Relaxed crystal structures

Sc3O4Br (Cmcm), relaxed in r2SCAN:
{"group": "Cmcm", "cell": {"a": 3.837, "b": 10.901, "c": 10.781}, "sites": [["Sc", "4c", 0, 0.3852, 0.25], ["Sc", "8f", 0, 0.308, 0.6045], ["O", "4c", 0, 0.5707, 0.25], ["O", "4c", 0, 0.8178, 0.25], ["O", "8f", 0, 0.2716, 0.0903], ["Br", "4a", 0, 0, 0]]}

Li4Sc2O5 (Cmmm), relaxed in r2SCAN:
{"group": "Cmmm", "cell": {"a": 4.181, "b": 12.838, "c": 4.191}, "sites": [["Li", "2a", 0, 0, 0], ["Li", "2c", 0.5, 0, 0.5], ["Li", "4i", 0, 0.3131, 0], ["Sc", "4j", 0, 0.1583, 0.5], ["O", "2d", 0, 0, 0.5], ["O", "4i", 0, 0.1562, 0], ["O", "4j", 0, 0.3305, 0.5]]}

Sc11Ta3O24 (P1), relaxed in r2SCAN:
{"group": "P1", "cell": {"a": 7.865, "b": 7.887, "c": 7.917, "alpha": 71.46, "beta": 72.21, "gamma": 72.33}, "sites": [["Sc", "1a", 0, 0, 0], ["Sc", "1a", 0.02, 0.7958, 0.6758], ["Sc", "1a", 0.1767, 0.3567, 0.8838], ["Sc", "1a", 0.2121, 0.1589, 0.5571], ["Sc", "1a", 0.3161, 0.972, 0.2171], ["Sc", "1a", 0.5003, 0.4971, 0.4856], ["Sc", "1a", 0.5358, 0.2836, 0.1763], ["Sc", "1a", 0.6795, 0.8627, 0.3815], ["Sc", "1a", 0.7111, 0.651, 0.0636], ["Sc", "1a", 0.8243, 0.4658, 0.7089], ["Sc", "1a", 0.8918, 0.18, 0.3513], ["Ta", "1a", 0.1018, 0.5805, 0.2832], ["Ta", "1a", 0.3934, 0.6768, 0.842], ["Ta", "1a", 0.6055, 0.0793, 0.7764], ["O", "1a", 0.0185, 0.2422, 0.785], ["O", "1a", 0.0212, 0.3502, 0.4045], ["O", "1a", 0.0985, 0.1649, 0.1096], ["O", "1a", 0.1125, 0.9899, 0.458], ["O", "1a", 0.1919, 0.8047, 0.1529], ["O", "1a", 0.203, 0.8943, 0.7812], ["O", "1a", 0.2467, 0.5078, 0.036], ["O", "1a", 0.2817, 0.5874, 0.6915], ["O", "1a", 0.3309, 0.4356, 0.3644], ["O", "1a", 0.3781, 0.2126, 0.6923], ["O", "1a", 0.4371, 0.0656, 0.3711], ["O", "1a", 0.4753, 0.1528, 0.0074], ["O", "1a", 0.5201, 0.7456, 0.2849], ["O", "1a", 0.5157, 0.8405, 0.8944], ["O", "1a", 0.588, 0.6657, 0.6169], ["O", "1a", 0.603, 0.4908, 0.9467], ["O", "1a", 0.6907, 0.3041, 0.6446], ["O", "1a", 0.6926, 0.4039, 0.2678], ["O", "1a", 0.742, 0.9858, 0.5548], ["O", "1a", 0.7777, 0.0806, 0.1919], ["O", "1a", 0.8298, 0.9388, 0.8683], ["O", "1a", 0.8809, 0.7088, 0.1907], ["O", "1a", 0.933, 0.5643, 0.8669], ["O", "1a", 0.9719, 0.6589, 0.507]]}

Sc3O4Br (Pmmn), relaxed in r2SCAN:
{"group": "Pmmn", "origin": 2, "cell": {"a": 3.568, "b": 3.742, "c": 18.513}, "sites": [["Sc", "2a", 0.25, 0.25, 0.0592], ["Sc", "2a", 0.25, 0.25, 0.8008], ["Sc", "2a", 0.25, 0.25, 0.3083], ["O", "2b", 0.25, 0.75, 0.9812], ["O", "2b", 0.25, 0.75, 0.1274], ["O", "2b", 0.25, 0.75, 0.2717], ["O", "2b", 0.25, 0.75, 0.7633], ["Br", "2b", 0.25, 0.75, 0.5863]]}

Li4Sc2O5 (R3m), relaxed in r2SCAN:
{"group": "R3m", "cell": {"a": 3.138, "c": 38.765}, "sites": [["Li", "3a", 0, 0, 0.095], ["Li", "3a", 0, 0, 0.554], ["Li", "3a", 0, 0, 0.2606], ["Li", "3a", 0, 0, 0.9625], ["Sc", "3a", 0, 0, 0.3694], ["Sc", "3a", 0, 0, 0.8294], ["O", "3a", 0, 0, 0.0112], ["O", "3a", 0, 0, 0.7347], ["O", "3a", 0, 0, 0.4708], ["O", "3a", 0, 0, 0.1947], ["O", "3a", 0, 0, 0.6021]]}

Li4Sc2O5 (R3m), relaxed in r2SCAN:
{"group": "R3m", "cell": {"a": 3.15, "c": 39.203}, "sites": [["Li", "3a", 0, 0, 0], ["Li", "3a", 0, 0, 0.1295], ["Li", "3a", 0, 0, 0.2598], ["Li", "3a", 0, 0, 0.628], ["Sc", "3a", 0, 0, 0.3901], ["Sc", "3a", 0, 0, 0.5203], ["O", "3a", 0, 0, 0.0808], ["O", "3a", 0, 0, 0.2111], ["O", "3a", 0, 0, 0.6914], ["O", "3a", 0, 0, 0.8217], ["O", "3a", 0, 0, 0.9523]]}
